Relaxed crystal structures

MoSi (P4/nmm), relaxed in r2SCAN:
{"group": "P4/nmm", "origin": 2, "cell": {"a": 3.184, "c": 5.507}, "sites": [["Mo", "2c", 0.25, 0.25, 0.148], ["Si", "2c", 0.25, 0.25, 0.625]]}

MoBe (Pm-3m), relaxed in r2SCAN:
{"group": "Pm-3m", "cell": {"a": 2.881}, "sites": [["Mo", "1a", 0, 0, 0], ["Be", "1b", 0.5, 0.5, 0.5]]}

NbBe (Pm-3m), no spin, relaxed in r2SCAN:
{"group": "Pm-3m", "cell": {"a": 2.997}, "sites": [["Nb", "1a", 0, 0, 0], ["Be", "1b", 0.5, 0.5, 0.5]]}
